Relaxed structures: P4/nmm CuMnAs(001) on F-43m LiAlGe(100)

5 cells of CuMnAs(001) on 4 of LiAlGe(100), with [2-10] along [011]; the film is strained by −0.3% and −0.3% in the plane and +0.4% along its normal. The learned potential PET-MAD placed the film on the substrate, for up to three pairs of terminations. DFT then relaxed up to 6 Å on each side of the interface, with the rest of the substrate held and the rest of the film rigid, and the same atoms of each slab alone.

The interface (32 Al, 20 As, 20 Cu, 32 Ge, 32 Li and 20 Mn atoms), relaxed in r2SCAN+rVV10:
156
Lattice="8.4164 0 0 0 8.4164 0 0 0 50.4" pbc="T T F"
Li 8.411 0.02 7.14
Li 8.381 4.221 7.136
Ge 1.819 4.219 8.943
Ge 1.83 0.006 8.952
Ge 6.584 0.01 8.962
Ge 6.577 4.224 8.972
Al 8.41 2.119 9.072
Al 8.412 6.325 9.073
Al 4.207 0.006 10.389
Al 4.212 4.215 10.39
Li 2.172 2.12 10.606
Li 6.251 2.111 10.63
Li 2.174 6.316 10.609
Li 6.25 6.331 10.63
Al 0.008 0.006 10.799
Al 0.002 4.212 10.801
Ge 4.205 2.108 12.046
Ge 4.206 6.317 12.046
Ge 0.001 2.107 12.203
Ge 0.002 6.315 12.2
Li 0 0 13.606
Li 4.208 0 13.606
Al 2.104 2.104 13.606
Al 6.312 2.104 13.606
Li 0 4.208 13.606
Li 4.208 4.208 13.606
Al 2.104 6.312 13.606
Al 6.312 6.312 13.606
Ge 2.104 0 15.094
Ge 6.312 0 15.094
Ge 2.104 4.208 15.094
Ge 6.312 4.208 15.094
Al 0 0 16.582
Al 4.208 0 16.582
Li 2.104 2.104 16.582
Li 6.312 2.104 16.582
Al 0 4.208 16.582
Al 4.208 4.208 16.582
Li 2.104 6.312 16.582
Li 6.312 6.312 16.582
Ge 0 2.104 18.07
Ge 4.208 2.104 18.07
Ge 0 6.312 18.07
Ge 4.208 6.312 18.07
Li 0 0 19.558
Li 4.208 0 19.558
Al 2.104 2.104 19.558
Al 6.312 2.104 19.558
Li 0 4.208 19.558
Li 4.208 4.208 19.558
Al 2.104 6.312 19.558
Al 6.312 6.312 19.558
Ge 2.104 0 21.045
Ge 6.312 0 21.045
Ge 2.104 4.208 21.045
Ge 6.312 4.208 21.045
Al 0 0 22.533
Al 4.208 0 22.533
Li 2.104 2.104 22.533
Li 6.312 2.104 22.533
Al 0 4.208 22.533
Al 4.208 4.208 22.533
Li 2.104 6.312 22.533
Li 6.312 6.312 22.533
Ge 0 2.104 24.021
Ge 4.208 2.104 24.021
Ge 0 6.312 24.021
Ge 4.208 6.312 24.021
Li 0 0 25.509
Li 4.208 0 25.509
Al 2.104 2.104 25.509
Al 6.312 2.104 25.509
Li 0 4.208 25.509
Li 4.208 4.208 25.509
Al 2.104 6.312 25.509
Al 6.312 6.312 25.509
Ge 2.124 4.222 27.026
Ge 6.297 4.205 27.007
Ge 2.125 8.412 26.994
Ge 6.307 8.41 26.996
Li 6.345 2.071 28.408
Li 6.311 6.334 28.384
Al 4.186 0.002 28.54
Li 2.005 2.127 28.511
Al 8.387 4.193 28.515
Li 2.251 6.311 28.522
Al 0.052 8.411 28.457
Al 4.255 4.25 28.633
Ge 4.076 2.082 29.927
Ge 0.21 6.345 29.934
Ge 0.031 1.938 30.233
Ge 4.228 6.438 30.308
Li 6.592 8.243 30.451
Li 1.679 4.233 30.773
Al 6.569 5.377 30.806
Al 6.171 2.814 30.929
Cu 2.173 1.703 31.277
Cu 3.282 8.123 32.211
Cu 0.649 0.202 32.328
Cu 0.042 6.181 32.338
Cu 4.361 1.987 32.403
Cu 3.046 5.702 32.365
Cu 7.739 3.756 32.534
Cu 5.61 6.977 32.477
Cu 6.814 1.144 32.596
Cu 5.212 4.418 32.615
As 3.33 3.714 33.896
As 1.725 7.082 33.942
As 5.036 0.298 34.057
As 0.124 2.049 34.071
As 6.818 5.463 34.109
Mn 2.523 1.205 34.313
Mn 0.96 4.576 34.41
Mn 5.985 2.816 34.54
Mn 7.618 7.933 34.491
Mn 4.223 6.215 34.611
Mn 3.429 3.719 36.43
Mn 5.099 0.353 36.537
Mn 0.048 2.038 36.529
Mn 1.727 7.094 36.466
Mn 6.801 5.416 36.578
As 2.58 1.205 36.912
As 5.938 2.879 36.998
As 0.908 4.564 36.95
As 4.252 6.246 37.029
As 7.642 7.934 36.989
Cu 0.896 0.357 38.654
Cu 6.788 1.198 38.654
Cu 4.263 2.04 38.654
Cu 1.738 2.882 38.654
Cu 7.629 3.723 38.654
Cu 5.104 4.565 38.654
Cu 2.58 5.407 38.654
Cu 0.055 6.248 38.654
Cu 5.946 7.09 38.654
Cu 3.421 7.932 38.654
As 5.104 0.357 40.316
As 0.055 2.04 40.316
As 3.421 3.723 40.316
As 6.788 5.407 40.316
As 1.738 7.09 40.316
Mn 2.58 1.198 40.792
Mn 5.946 2.882 40.792
Mn 0.896 4.565 40.792
Mn 4.263 6.248 40.792
Mn 7.629 7.932 40.792
Mn 5.104 0.357 42.809
Mn 0.055 2.04 42.809
Mn 3.421 3.723 42.809
Mn 6.788 5.407 42.809
Mn 1.738 7.09 42.809
As 2.58 1.198 43.285
As 5.946 2.882 43.285
As 0.896 4.565 43.285
As 4.263 6.248 43.285
As 7.629 7.932 43.285

The slab of F-43m LiAlGe(100) alone (32 Al, 32 Ge and 32 Li atoms), relaxed in r2SCAN+rVV10:
96
Lattice="8.4164 0 0 0 8.4164 0 0 0 38.4" pbc="T T F"
Li 8.411 0.02 7.329
Li 8.381 4.221 7.325
Ge 1.83 0.006 9.142
Ge 1.819 4.219 9.132
Ge 6.584 0.01 9.152
Ge 6.577 4.224 9.161
Al 8.41 2.119 9.261
Al 8.412 6.325 9.262
Al 4.207 0.006 10.579
Al 4.212 4.215 10.58
Li 2.172 2.12 10.795
Li 6.251 2.111 10.819
Li 2.174 6.316 10.799
Li 6.25 6.331 10.819
Al 0.008 0.006 10.989
Al 0.002 4.212 10.991
Ge 4.205 2.108 12.235
Ge 4.206 6.317 12.236
Ge 0.001 2.107 12.392
Ge 0.002 6.315 12.39
Li 0 0 13.796
Li 4.208 0 13.796
Al 2.104 2.104 13.796
Al 6.312 2.104 13.796
Li 0 4.208 13.796
Li 4.208 4.208 13.796
Al 2.104 6.312 13.796
Al 6.312 6.312 13.796
Ge 2.104 0 15.283
Ge 6.312 0 15.283
Ge 2.104 4.208 15.283
Ge 6.312 4.208 15.283
Al 0 0 16.771
Al 4.208 0 16.771
Li 2.104 2.104 16.771
Li 6.312 2.104 16.771
Al 0 4.208 16.771
Al 4.208 4.208 16.771
Li 2.104 6.312 16.771
Li 6.312 6.312 16.771
Ge 0 2.104 18.259
Ge 4.208 2.104 18.259
Ge 0 6.312 18.259
Ge 4.208 6.312 18.259
Li 0 0 19.747
Li 4.208 0 19.747
Al 2.104 2.104 19.747
Al 6.312 2.104 19.747
Li 0 4.208 19.747
Li 4.208 4.208 19.747
Al 2.104 6.312 19.747
Al 6.312 6.312 19.747
Ge 2.104 0 21.235
Ge 6.312 0 21.235
Ge 2.104 4.208 21.235
Ge 6.312 4.208 21.235
Al 0 0 22.723
Al 4.208 0 22.723
Li 2.104 2.104 22.723
Li 6.312 2.104 22.723
Al 0 4.208 22.723
Al 4.208 4.208 22.723
Li 2.104 6.312 22.723
Li 6.312 6.312 22.723
Ge 0 2.104 24.21
Ge 4.208 2.104 24.21
Ge 0 6.312 24.21
Ge 4.208 6.312 24.21
Li 0 0 25.698
Li 4.208 0 25.698
Al 2.104 2.104 25.698
Al 6.312 2.104 25.698
Li 0 4.208 25.698
Li 4.208 4.208 25.698
Al 2.104 6.312 25.698
Al 6.312 6.312 25.698
Ge 6.312 0 27.142
Ge 2.104 0 27.17
Ge 2.104 4.208 27.194
Ge 6.312 4.208 27.152
Li 6.311 2.15 28.581
Li 6.312 6.265 28.582
Li 2.104 2.078 28.693
Al 8.383 4.207 28.75
Li 2.104 6.341 28.694
Al 4.24 4.207 28.751
Al 4.242 8.415 28.753
Al 8.383 8.415 28.753
Ge 0.061 2.116 30.244
Ge 4.146 2.116 30.245
Ge 0.061 6.299 30.245
Ge 4.145 6.299 30.245
Li 2.104 0.005 30.854
Li 2.098 4.224 30.917
Al 6.312 1.297 31.098
Al 6.311 7.115 31.097

The strained slab of P4/nmm CuMnAs(001) alone (20 As, 20 Cu and 20 Mn atoms), relaxed in r2SCAN+rVV10:
60
Lattice="8.4164 0 0 0 8.4164 0 0 0 24" pbc="T T F"
Cu 0.913 0.322 6.656
Cu 6.804 1.164 6.656
Cu 4.279 2.005 6.656
Cu 1.755 2.847 6.656
Cu 7.646 3.688 6.656
Cu 5.121 4.53 6.656
Cu 2.596 5.372 6.656
Cu 0.071 6.214 6.656
Cu 5.963 7.055 6.656
Cu 3.438 7.897 6.656
As 5.121 0.322 8.198
As 0.071 2.005 8.198
As 3.438 3.689 8.198
As 6.804 5.372 8.198
As 1.755 7.055 8.198
Mn 2.596 1.164 8.613
Mn 5.963 2.847 8.613
Mn 0.913 4.53 8.613
Mn 4.279 6.214 8.613
Mn 7.646 7.897 8.613
Mn 5.121 0.322 10.683
Mn 0.071 2.005 10.683
Mn 3.438 3.688 10.683
Mn 6.804 5.372 10.683
Mn 1.754 7.055 10.683
As 2.596 1.163 11.142
As 5.963 2.847 11.142
As 0.913 4.53 11.142
As 4.279 6.213 11.142
As 7.646 7.896 11.142
Cu 0.913 0.322 12.831
Cu 6.804 1.163 12.831
Cu 4.279 2.005 12.831
Cu 1.754 2.847 12.831
Cu 7.646 3.688 12.831
Cu 5.121 4.53 12.831
Cu 2.596 5.372 12.831
Cu 0.071 6.213 12.831
Cu 5.963 7.055 12.831
Cu 3.438 7.896 12.831
As 5.121 0.322 14.492
As 0.071 2.005 14.492
As 3.438 3.688 14.492
As 6.804 5.372 14.492
As 1.754 7.055 14.492
Mn 2.596 1.163 14.968
Mn 5.963 2.847 14.968
Mn 0.913 4.53 14.968
Mn 4.279 6.213 14.968
Mn 7.646 7.896 14.968
Mn 5.121 0.322 16.985
Mn 0.071 2.005 16.985
Mn 3.438 3.688 16.985
Mn 6.804 5.372 16.985
Mn 1.754 7.055 16.985
As 2.596 1.163 17.462
As 5.963 2.847 17.462
As 0.913 4.53 17.462
As 4.279 6.213 17.462
As 7.646 7.896 17.462

The interface (32 Al, 20 As, 20 Cu, 32 Ge, 32 Li and 20 Mn atoms), relaxed in r2SCAN+rVV10:
156
Lattice="8.4164 0 0 0 8.4164 0 0 0 50.4" pbc="T T F"
Li 8.411 0.02 6.81
Li 8.381 4.221 6.806
Ge 1.83 0.006 8.622
Ge 6.584 0.01 8.632
Ge 1.819 4.219 8.613
Ge 6.577 4.224 8.642
Al 8.41 2.119 8.742
Al 8.412 6.325 8.743
Al 4.207 0.006 10.06
Al 4.212 4.215 10.06
Li 2.172 2.12 10.276
Li 6.251 2.111 10.3
Li 2.174 6.316 10.279
Li 6.25 6.331 10.3
Al 0.008 0.006 10.469
Al 0.002 4.212 10.471
Ge 4.205 2.108 11.716
Ge 4.206 6.317 11.717
Ge 0.001 2.107 11.873
Ge 0.002 6.315 11.87
Li 0 0 13.276
Li 4.208 0 13.276
Al 2.104 2.104 13.276
Al 6.312 2.104 13.276
Li 0 4.208 13.276
Li 4.208 4.208 13.276
Al 2.104 6.312 13.276
Al 6.312 6.312 13.276
Ge 2.104 0 14.764
Ge 6.312 0 14.764
Ge 2.104 4.208 14.764
Ge 6.312 4.208 14.764
Al 0 0 16.252
Al 4.208 0 16.252
Li 2.104 2.104 16.252
Li 6.312 2.104 16.252
Al 0 4.208 16.252
Al 4.208 4.208 16.252
Li 2.104 6.312 16.252
Li 6.312 6.312 16.252
Ge 0 2.104 17.74
Ge 4.208 2.104 17.74
Ge 0 6.312 17.74
Ge 4.208 6.312 17.74
Li 0 0 19.228
Li 4.208 0 19.228
Al 2.104 2.104 19.228
Al 6.312 2.104 19.228
Li 0 4.208 19.228
Li 4.208 4.208 19.228
Al 2.104 6.312 19.228
Al 6.312 6.312 19.228
Ge 2.104 0 20.715
Ge 6.312 0 20.715
Ge 2.104 4.208 20.715
Ge 6.312 4.208 20.715
Al 0 0 22.203
Al 4.208 0 22.203
Li 2.104 2.104 22.203
Li 6.312 2.104 22.203
Al 0 4.208 22.203
Al 4.208 4.208 22.203
Li 2.104 6.312 22.203
Li 6.312 6.312 22.203
Ge 0 2.104 23.691
Ge 4.208 2.104 23.691
Ge 0 6.312 23.691
Ge 4.208 6.312 23.691
Li 0 0 25.179
Li 4.208 0 25.179
Al 2.104 2.104 25.179
Al 6.312 2.104 25.179
Li 0 4.208 25.179
Li 4.208 4.208 25.179
Al 2.104 6.312 25.179
Al 6.312 6.312 25.179
Ge 2.104 4.209 26.604
Ge 2.104 0 26.681
Ge 6.312 0 26.68
Ge 6.312 4.209 26.674
Li 2.04 2.147 28.13
Li 6.214 2.091 28.134
Li 2.168 6.271 28.134
Li 6.409 6.325 28.135
Al 4.214 0.082 28.225
Al 0.048 4.193 28.174
Al 4.16 4.224 28.174
Al 8.411 8.335 28.225
Ge 8.396 2.074 29.662
Ge 4.029 2.19 29.701
Ge 0.178 6.226 29.701
Ge 4.229 6.344 29.664
Li 2.105 0.017 30.252
Li 2.106 4.205 30.493
Al 6.248 2.78 30.756
Al 6.375 5.628 30.757
As 0.461 3.395 32.618
As 3.758 5.004 32.619
As 2.11 8.407 32.725
As 5.503 1.567 32.784
As 7.135 6.833 32.784
Mn 8.076 0.917 32.998
Mn 3.006 2.476 32.952
Mn 1.213 5.923 32.955
Mn 4.56 7.483 32.995
Mn 6.318 4.201 33.123
Mn 0.436 3.362 35.124
Mn 3.785 5.035 35.125
Mn 5.501 1.688 35.233
Mn 7.136 6.709 35.234
Mn 2.11 8.407 35.185
As 8.012 0.834 35.634
As 2.955 2.524 35.609
As 1.265 5.873 35.609
As 4.625 7.563 35.634
As 6.318 4.198 35.663
Cu 3.788 0.835 37.304
Cu 1.276 1.678 37.298
Cu 7.179 2.511 37.311
Cu 4.62 3.354 37.308
Cu 2.11 4.198 37.294
Cu 8.017 5.042 37.308
Cu 5.457 5.886 37.311
Cu 2.944 6.719 37.297
Cu 0.432 7.561 37.304
Cu 6.318 8.406 37.314
As 5.476 1.673 38.972
As 0.427 3.357 38.972
As 3.793 5.04 38.972
As 7.16 6.723 38.972
As 2.11 8.406 38.972
Mn 8.001 0.832 39.448
Mn 2.952 2.515 39.448
Mn 6.318 4.198 39.448
Mn 1.268 5.881 39.448
Mn 4.635 7.565 39.448
Mn 5.476 1.673 41.465
Mn 0.427 3.357 41.465
Mn 3.793 5.04 41.465
Mn 7.16 6.723 41.465
Mn 2.11 8.406 41.465
As 8.001 0.832 41.941
As 2.952 2.515 41.941
As 6.318 4.198 41.941
As 1.268 5.881 41.941
As 4.635 7.565 41.941
Cu 3.793 0.832 43.603
Cu 1.268 1.673 43.603
Cu 7.16 2.515 43.603
Cu 4.635 3.357 43.603
Cu 2.11 4.198 43.603
Cu 8.001 5.04 43.603
Cu 5.476 5.881 43.603
Cu 2.952 6.723 43.603
Cu 0.427 7.565 43.603
Cu 6.318 8.406 43.603

The strained slab of P4/nmm CuMnAs(001) alone (20 As, 20 Cu and 20 Mn atoms), relaxed in r2SCAN+rVV10:
60
Lattice="8.4164 0 0 0 8.4164 0 0 0 24" pbc="T T F"
As 5.474 1.678 6.499
As 0.424 3.361 6.499
As 3.791 5.044 6.499
As 7.157 6.728 6.499
As 2.107 8.411 6.499
Mn 7.999 0.836 6.917
Mn 2.949 2.52 6.917
Mn 6.316 4.203 6.917
Mn 1.266 5.886 6.917
Mn 4.632 7.569 6.917
Mn 5.476 1.675 9.002
Mn 0.426 3.359 9.002
Mn 3.793 5.042 9.002
Mn 7.159 6.725 9.002
Mn 2.11 8.409 9.002
As 8.001 0.833 9.516
As 2.951 2.517 9.516
As 6.318 4.2 9.516
As 1.268 5.883 9.516
As 4.635 7.566 9.516
Cu 3.793 0.833 11.167
Cu 1.269 1.674 11.167
Cu 7.16 2.516 11.167
Cu 4.635 3.357 11.167
Cu 2.11 4.199 11.167
Cu 8.002 5.041 11.167
Cu 5.477 5.883 11.167
Cu 2.952 6.724 11.167
Cu 0.427 7.566 11.167
Cu 6.319 8.407 11.167
As 5.478 1.673 12.831
As 0.428 3.357 12.831
As 3.794 5.04 12.831
As 7.161 6.723 12.831
As 2.111 8.407 12.831
Mn 8.002 0.832 13.307
Mn 2.953 2.515 13.307
Mn 6.319 4.198 13.307
Mn 1.269 5.882 13.307
Mn 4.636 7.565 13.307
Mn 5.478 1.673 15.324
Mn 0.428 3.357 15.324
Mn 3.794 5.04 15.324
Mn 7.161 6.723 15.324
Mn 2.111 8.407 15.324
As 8.002 0.832 15.8
As 2.953 2.515 15.8
As 6.319 4.198 15.8
As 1.269 5.882 15.8
As 4.636 7.565 15.8
Cu 3.794 0.832 17.462
Cu 1.269 1.673 17.462
Cu 7.161 2.515 17.462
Cu 4.636 3.357 17.462
Cu 2.111 4.198 17.462
Cu 8.002 5.04 17.462
Cu 5.478 5.882 17.462
Cu 2.953 6.723 17.462
Cu 0.428 7.565 17.462
Cu 6.319 8.407 17.462
